Relaxed structures from a DFT study of GeH4 adsorbed on hydroxylated anatase TiO2(001), with 4.7 terminal OH per nm²

They can include metastable forms and reference structures, such as a clean host or a free molecule. Learned potentials proposed many of the starting structures, and made any amorphous part.

A slab (GeH16O78Ti36), relaxed in r2SCAN+rVV10 with the first 63 atoms held:
131
Lattice="11.3252 0 0 0 11.3252 0 0 0 29" pbc="T T F"
H 8.209 0.358 5
H 1.219 0.565 5.51
H 5.074 3.08 5.616
O 7.602 0.597 5.709
H 11.316 2.146 5.725
O 0.296 0.587 5.818
O 3.492 0.589 5.821
H 3.692 1.567 5.768
H 7.426 2.144 5.76
O 11.254 3.138 5.788
O 4.137 3.077 5.883
O 7.269 3.125 5.881
O 0.017 5.879 6.621
O 3.733 5.895 6.627
O 7.56 5.909 6.598
O 11.28 9.149 6.622
O 3.805 9.166 6.598
O 7.571 9.197 6.658
Ti 11.31 4.165 7.205
Ti 3.755 10.856 7.22
Ti 7.536 10.867 7.233
Ti 3.772 4.221 7.28
Ti 7.527 4.213 7.252
Ti 11.322 10.812 7.269
Ti -0.001 7.499 7.414
Ti 3.772 7.538 7.405
Ti 7.549 7.511 7.417
O 9.453 11.131 7.65
O 5.666 11.151 7.643
O 1.909 3.917 7.657
O 9.411 4.004 7.693
O 5.644 4.198 7.778
O 5.663 7.532 7.775
O 9.434 7.519 7.785
O 1.884 7.566 7.78
O 1.871 10.9 7.752
O 3.765 3.738 9.233
O 7.541 3.722 9.218
O 11.323 3.737 9.187
O 7.551 11.246 9.197
O 11.315 11.25 9.237
O 3.781 11.277 9.204
O 3.774 7.502 9.328
O 7.546 7.479 9.333
O 11.324 7.494 9.337
Ti 1.874 3.714 9.639
Ti 9.431 3.734 9.633
Ti 5.655 11.305 9.639
Ti 9.438 11.298 9.65
Ti 5.659 3.75 9.663
Ti 1.887 7.501 9.727
Ti 5.658 7.518 9.728
Ti 9.437 7.51 9.728
Ti 1.89 11.271 9.658
O 1.877 1.839 10.058
O 5.665 1.846 10.059
O 9.434 1.844 10.06
O 1.883 5.615 10.093
O 5.657 5.631 10.125
O 9.435 5.617 10.103
O 1.894 9.389 10.119
O 5.66 9.404 10.093
O 9.427 9.398 10.096
O 5.648 11.287 11.607
O 9.439 11.294 11.636
O 1.871 3.721 11.671
O 5.665 3.722 11.694
O 9.431 3.723 11.68
O 1.887 7.512 11.67
O 5.657 7.516 11.699
O 9.429 7.507 11.687
O 1.882 11.294 11.657
Ti 1.884 9.414 12.04
Ti 5.655 9.409 12.031
Ti 9.429 9.414 12.028
Ti 5.653 1.83 12.082
Ti 1.886 1.862 12.105
Ti 9.431 1.863 12.097
Ti 1.881 5.613 12.096
Ti 5.667 5.589 12.126
Ti 9.433 5.6 12.127
O 3.768 9.412 12.435
O 7.543 9.404 12.422
O 11.32 9.379 12.427
O 3.762 1.839 12.534
O 7.552 1.813 12.508
O 11.316 1.809 12.548
O 3.776 5.613 12.531
O 11.323 5.595 12.541
O 7.541 5.616 12.576
O 5.669 1.448 13.98
O 1.894 6.043 13.989
O 1.878 9.421 13.993
O 9.432 9.433 13.973
O 5.659 9.471 13.98
O 1.881 1.724 14.094
O 9.414 1.697 14.091
O 5.631 5.791 14.114
O 9.453 5.869 14.068
Ti 7.543 9.399 14.344
Ti 11.315 9.402 14.342
Ti 3.77 9.432 14.355
Ti 0.007 1.436 14.514
Ti 3.788 1.423 14.519
Ti 7.542 1.386 14.476
Ti 0.01 6.09 14.509
Ti 3.769 6.102 14.483
Ti 7.556 6.053 14.558
O 3.807 7.781 15.12
O 7.528 7.773 15.126
O 11.301 7.792 15.147
O 7.58 11.052 15.137
O 11.312 11.096 15.093
O 3.731 11.063 15.158
O 4.071 2.492 15.908
O 7.205 2.497 15.906
O 0.248 5.019 15.897
O 3.414 4.971 15.897
O 11.275 2.481 16.042
H 3.857 3.468 15.975
H 0.093 4.039 16.022
H 7.546 4.055 16.048
O 7.615 5.046 15.993
H 6.269 2.492 16.179
H 2.477 4.971 16.163
H 10.742 2.163 16.782
H 9.481 9.564 16.977
H 9.43 0.688 17.384
Ge 9.098 10.647 17.975
H 7.61 10.589 18.266
H 9.896 10.458 19.256

A slab (GeH16O78Ti36), relaxed in r2SCAN+rVV10 with the first 63 atoms held:
131
Lattice="11.3252 0 0 0 11.3252 0 0 0 29" pbc="T T F"
H 8.209 0.358 5
H 1.219 0.565 5.51
H 5.074 3.08 5.616
O 7.602 0.597 5.709
H 11.316 2.146 5.725
O 0.296 0.587 5.818
O 3.492 0.589 5.821
H 3.692 1.567 5.768
H 7.426 2.144 5.76
O 11.254 3.138 5.788
O 4.137 3.077 5.883
O 7.269 3.125 5.881
O 0.017 5.879 6.621
O 3.733 5.895 6.627
O 7.56 5.909 6.598
O 11.28 9.149 6.622
O 3.805 9.166 6.598
O 7.571 9.197 6.658
Ti 11.31 4.165 7.205
Ti 3.755 10.856 7.22
Ti 7.536 10.867 7.233
Ti 3.772 4.221 7.28
Ti 7.527 4.213 7.252
Ti 11.322 10.812 7.269
Ti -0.001 7.499 7.414
Ti 3.772 7.538 7.405
Ti 7.549 7.511 7.417
O 9.453 11.131 7.65
O 5.666 11.151 7.643
O 1.909 3.917 7.657
O 9.411 4.004 7.693
O 5.644 4.198 7.778
O 5.663 7.532 7.775
O 9.434 7.519 7.785
O 1.884 7.566 7.78
O 1.871 10.9 7.752
O 3.765 3.738 9.233
O 7.541 3.722 9.218
O 11.323 3.737 9.187
O 7.551 11.246 9.197
O 11.315 11.25 9.237
O 3.781 11.277 9.204
O 3.774 7.502 9.328
O 7.546 7.479 9.333
O 11.324 7.494 9.337
Ti 1.874 3.714 9.639
Ti 9.431 3.734 9.633
Ti 5.655 11.305 9.639
Ti 9.438 11.298 9.65
Ti 5.659 3.75 9.663
Ti 1.887 7.501 9.727
Ti 5.658 7.518 9.728
Ti 9.437 7.51 9.728
Ti 1.89 11.271 9.658
O 1.877 1.839 10.058
O 5.665 1.846 10.059
O 9.434 1.844 10.06
O 1.883 5.615 10.093
O 5.657 5.631 10.125
O 9.435 5.617 10.103
O 1.894 9.389 10.119
O 5.66 9.404 10.093
O 9.427 9.398 10.096
O 5.647 11.287 11.607
O 9.44 11.294 11.636
O 1.872 3.721 11.671
O 5.666 3.722 11.694
O 9.431 3.723 11.68
O 1.887 7.511 11.671
O 5.657 7.517 11.698
O 9.428 7.508 11.687
O 1.881 11.294 11.657
Ti 1.884 9.413 12.04
Ti 5.655 9.409 12.031
Ti 9.428 9.413 12.028
Ti 5.652 1.83 12.083
Ti 1.886 1.862 12.105
Ti 9.43 1.863 12.096
Ti 1.881 5.612 12.097
Ti 5.667 5.589 12.126
Ti 9.433 5.6 12.127
O 3.768 9.412 12.435
O 7.543 9.406 12.422
O 11.32 9.378 12.427
O 3.762 1.839 12.534
O 7.552 1.811 12.507
O 11.316 1.81 12.546
O 3.776 5.614 12.531
O 11.323 5.595 12.541
O 7.541 5.616 12.576
O 5.668 1.451 13.981
O 1.894 6.036 13.991
O 1.877 9.424 13.993
O 9.431 9.431 13.973
O 5.658 9.469 13.979
O 1.88 1.722 14.094
O 9.414 1.697 14.091
O 5.632 5.793 14.114
O 9.453 5.869 14.068
Ti 7.543 9.4 14.345
Ti 11.315 9.4 14.341
Ti 3.77 9.433 14.355
Ti 0.007 1.437 14.512
Ti 3.788 1.423 14.52
Ti 7.543 1.385 14.477
Ti 0.01 6.087 14.51
Ti 3.77 6.102 14.483
Ti 7.557 6.055 14.559
O 3.804 7.781 15.119
O 7.53 7.774 15.128
O 11.304 7.791 15.145
O 7.578 11.051 15.136
O 11.306 11.096 15.093
O 3.732 11.064 15.159
O 4.069 2.492 15.908
O 7.21 2.499 15.906
O 0.243 5.018 15.9
O 3.422 4.974 15.902
O 11.274 2.478 16.042
H 3.859 3.47 15.976
H 0.092 4.038 16.023
H 7.548 4.056 16.046
O 7.614 5.047 15.993
H 6.277 2.491 16.186
H 2.487 4.976 16.174
H 10.729 2.161 16.774
H 9.492 9.55 16.981
H 9.384 0.668 17.41
Ge 9.824 10.647 17.98
H 11.322 10.677 18.236
H 9.076 10.404 19.281

A slab (GeH16O78Ti36), relaxed in r2SCAN+rVV10 with the first 63 atoms held:
131
Lattice="11.3252 0 0 0 11.3252 0 0 0 29" pbc="T T F"
H 8.209 0.358 5
H 1.219 0.565 5.51
H 5.074 3.08 5.616
O 7.602 0.597 5.709
H 11.316 2.146 5.725
O 0.296 0.587 5.818
O 3.492 0.589 5.821
H 3.692 1.567 5.768
H 7.426 2.144 5.76
O 11.254 3.138 5.788
O 4.137 3.077 5.883
O 7.269 3.125 5.881
O 0.017 5.879 6.621
O 3.733 5.895 6.627
O 7.56 5.909 6.598
O 11.28 9.149 6.622
O 3.805 9.166 6.598
O 7.571 9.197 6.658
Ti 11.31 4.165 7.205
Ti 3.755 10.856 7.22
Ti 7.536 10.867 7.233
Ti 3.772 4.221 7.28
Ti 7.527 4.213 7.252
Ti 11.322 10.812 7.269
Ti -0.001 7.499 7.414
Ti 3.772 7.538 7.405
Ti 7.549 7.511 7.417
O 9.453 11.131 7.65
O 5.666 11.151 7.643
O 1.909 3.917 7.657
O 9.411 4.004 7.693
O 5.644 4.198 7.778
O 5.663 7.532 7.775
O 9.434 7.519 7.785
O 1.884 7.566 7.78
O 1.871 10.9 7.752
O 3.765 3.738 9.233
O 7.541 3.722 9.218
O 11.323 3.737 9.187
O 7.551 11.246 9.197
O 11.315 11.25 9.237
O 3.781 11.277 9.204
O 3.774 7.502 9.328
O 7.546 7.479 9.333
O 11.324 7.494 9.337
Ti 1.874 3.714 9.639
Ti 9.431 3.734 9.633
Ti 5.655 11.305 9.639
Ti 9.438 11.298 9.65
Ti 5.659 3.75 9.663
Ti 1.887 7.501 9.727
Ti 5.658 7.518 9.728
Ti 9.437 7.51 9.728
Ti 1.89 11.271 9.658
O 1.877 1.839 10.058
O 5.665 1.846 10.059
O 9.434 1.844 10.06
O 1.883 5.615 10.093
O 5.657 5.631 10.125
O 9.435 5.617 10.103
O 1.894 9.389 10.119
O 5.66 9.404 10.093
O 9.427 9.398 10.096
O 5.648 11.287 11.607
O 9.439 11.295 11.636
O 1.871 3.721 11.671
O 5.666 3.722 11.694
O 9.432 3.723 11.68
O 1.887 7.511 11.67
O 5.657 7.516 11.699
O 9.43 7.508 11.687
O 1.882 11.294 11.657
Ti 1.884 9.413 12.04
Ti 5.655 9.409 12.031
Ti 9.429 9.414 12.028
Ti 5.653 1.83 12.082
Ti 1.886 1.862 12.105
Ti 9.431 1.864 12.096
Ti 1.881 5.613 12.097
Ti 5.667 5.589 12.126
Ti 9.433 5.601 12.127
O 3.769 9.412 12.435
O 7.543 9.404 12.422
O 11.32 9.38 12.427
O 3.762 1.84 12.534
O 7.552 1.814 12.508
O 11.316 1.809 12.547
O 3.776 5.613 12.531
O 11.323 5.596 12.541
O 7.542 5.616 12.576
O 5.669 1.446 13.979
O 1.894 6.038 13.991
O 1.878 9.422 13.993
O 9.432 9.432 13.973
O 5.659 9.471 13.98
O 1.881 1.723 14.094
O 9.414 1.697 14.091
O 5.632 5.792 14.114
O 9.453 5.869 14.068
Ti 7.543 9.399 14.344
Ti 11.316 9.402 14.342
Ti 3.77 9.433 14.355
Ti 0.007 1.437 14.514
Ti 3.788 1.423 14.519
Ti 7.542 1.386 14.476
Ti 0.01 6.09 14.511
Ti 3.77 6.102 14.483
Ti 7.556 6.053 14.558
O 3.807 7.781 15.119
O 7.528 7.773 15.127
O 11.302 7.793 15.146
O 7.581 11.052 15.136
O 11.311 11.096 15.093
O 3.731 11.064 15.159
O 4.075 2.494 15.905
O 7.202 2.497 15.905
O 0.244 5.021 15.901
O 3.421 4.974 15.901
O 11.277 2.482 16.041
H 3.861 3.47 15.974
H 0.094 4.04 16.022
H 7.545 4.055 16.047
O 7.614 5.046 15.992
H 6.265 2.493 16.176
H 2.486 4.976 16.174
H 10.741 2.166 16.78
H 9.466 9.564 17.003
H 9.434 0.693 17.384
Ge 9.076 10.661 17.982
H 7.582 10.623 18.244
H 9.846 10.479 19.281

A slab (GeH16O78Ti36), relaxed in r2SCAN+rVV10 with the first 63 atoms held:
131
Lattice="11.3252 0 0 0 11.3252 0 0 0 29" pbc="T T F"
H 8.209 0.358 5
H 1.219 0.565 5.51
H 5.074 3.08 5.616
O 7.602 0.597 5.709
H 11.316 2.146 5.725
O 0.296 0.587 5.818
O 3.492 0.589 5.821
H 3.692 1.567 5.768
H 7.426 2.144 5.76
O 11.254 3.138 5.788
O 4.137 3.077 5.883
O 7.269 3.125 5.881
O 0.017 5.879 6.621
O 3.733 5.895 6.627
O 7.56 5.909 6.598
O 11.28 9.149 6.622
O 3.805 9.166 6.598
O 7.571 9.197 6.658
Ti 11.31 4.165 7.205
Ti 3.755 10.856 7.22
Ti 7.536 10.867 7.233
Ti 3.772 4.221 7.28
Ti 7.527 4.213 7.252
Ti 11.322 10.812 7.269
Ti -0.001 7.499 7.414
Ti 3.772 7.538 7.405
Ti 7.549 7.511 7.417
O 9.453 11.131 7.65
O 5.666 11.151 7.643
O 1.909 3.917 7.657
O 9.411 4.004 7.693
O 5.644 4.198 7.778
O 5.663 7.532 7.775
O 9.434 7.519 7.785
O 1.884 7.566 7.78
O 1.871 10.9 7.752
O 3.765 3.738 9.233
O 7.541 3.722 9.218
O 11.323 3.737 9.187
O 7.551 11.246 9.197
O 11.315 11.25 9.237
O 3.781 11.277 9.204
O 3.774 7.502 9.328
O 7.546 7.479 9.333
O 11.324 7.494 9.337
Ti 1.874 3.714 9.639
Ti 9.431 3.734 9.633
Ti 5.655 11.305 9.639
Ti 9.438 11.298 9.65
Ti 5.659 3.75 9.663
Ti 1.887 7.501 9.727
Ti 5.658 7.518 9.728
Ti 9.437 7.51 9.728
Ti 1.89 11.271 9.658
O 1.877 1.839 10.058
O 5.665 1.846 10.059
O 9.434 1.844 10.06
O 1.883 5.615 10.093
O 5.657 5.631 10.125
O 9.435 5.617 10.103
O 1.894 9.389 10.119
O 5.66 9.404 10.093
O 9.427 9.398 10.096
O 5.648 11.287 11.607
O 9.439 11.295 11.636
O 1.872 3.721 11.671
O 5.666 3.722 11.694
O 9.432 3.723 11.68
O 1.887 7.511 11.67
O 5.657 7.516 11.699
O 9.43 7.508 11.687
O 1.882 11.294 11.657
Ti 1.884 9.413 12.04
Ti 5.655 9.409 12.031
Ti 9.429 9.414 12.028
Ti 5.653 1.83 12.082
Ti 1.886 1.862 12.105
Ti 9.431 1.863 12.096
Ti 1.881 5.613 12.097
Ti 5.667 5.589 12.126
Ti 9.434 5.6 12.127
O 3.769 9.412 12.435
O 7.543 9.404 12.422
O 11.32 9.38 12.427
O 3.762 1.84 12.534
O 7.553 1.814 12.508
O 11.316 1.809 12.548
O 3.776 5.613 12.531
O 11.323 5.596 12.541
O 7.542 5.616 12.576
O 5.669 1.446 13.979
O 1.895 6.038 13.991
O 1.878 9.422 13.993
O 9.432 9.431 13.973
O 5.659 9.471 13.98
O 1.881 1.723 14.094
O 9.414 1.697 14.092
O 5.632 5.791 14.114
O 9.453 5.869 14.068
Ti 7.543 9.398 14.344
Ti 11.316 9.402 14.342
Ti 3.77 9.433 14.355
Ti 0.008 1.437 14.514
Ti 3.789 1.423 14.518
Ti 7.542 1.386 14.476
Ti 0.01 6.089 14.511
Ti 3.77 6.102 14.483
Ti 7.557 6.053 14.558
O 3.807 7.781 15.119
O 7.528 7.772 15.127
O 11.302 7.792 15.146
O 7.581 11.051 15.137
O 11.311 11.096 15.093
O 3.731 11.064 15.159
O 4.075 2.494 15.905
O 7.202 2.497 15.905
O 0.244 5.021 15.901
O 3.421 4.973 15.901
O 11.277 2.482 16.041
H 3.861 3.47 15.974
H 0.094 4.04 16.022
H 7.545 4.055 16.047
O 7.614 5.045 15.992
H 6.265 2.493 16.176
H 2.487 4.976 16.174
H 10.743 2.165 16.781
H 9.475 9.561 16.988
H 9.435 0.687 17.385
Ge 9.089 10.65 17.977
H 7.597 10.603 18.252
H 9.871 10.463 19.268
